Relaxed point defects in Tb2Ni2Cd (P4/mbm)

Each is one defect in a periodic cell, named by the atoms that it adds and removes. Nearby atoms may have rearranged, and its site needn't be the most stable one. Unless it was free, the lattice is the bulk crystal's, which may come from another functional.

One interstitial H atom (Cd4HNi8Tb8), relaxed in r2SCAN with the lattice free:
21
Lattice="0 0 -7.4203 -7.3148 0.0173 3.7101 -0.0173 7.3148 -3.7101" pbc="T T T"
Cd -0.039 7.309 -11.065
Tb -2.392 5.999 -9.242
Ni -0.909 4.515 -7.41
Ni -4.532 6.452 -7.394
Cd -0.039 7.309 -7.42
Tb -4.999 1.308 -5.532
Tb -1.379 2.381 -5.532
Tb -6.063 4.901 -5.532
Tb -2.384 5.991 -5.532
Ni -2.828 0.824 -3.684
Ni -0.909 4.515 -3.655
Ni -4.532 6.452 -3.67
Ni -6.484 2.793 -3.572
Cd -3.702 3.645 -3.644
Tb -4.915 1.224 -1.822
Tb -1.277 2.355 -1.822
H -6.485 2.794 -1.822
Tb -6.089 5.003 -1.822
Ni -6.484 2.793 -0.072
Ni -2.828 0.824 0.04
Cd -3.702 3.645 0
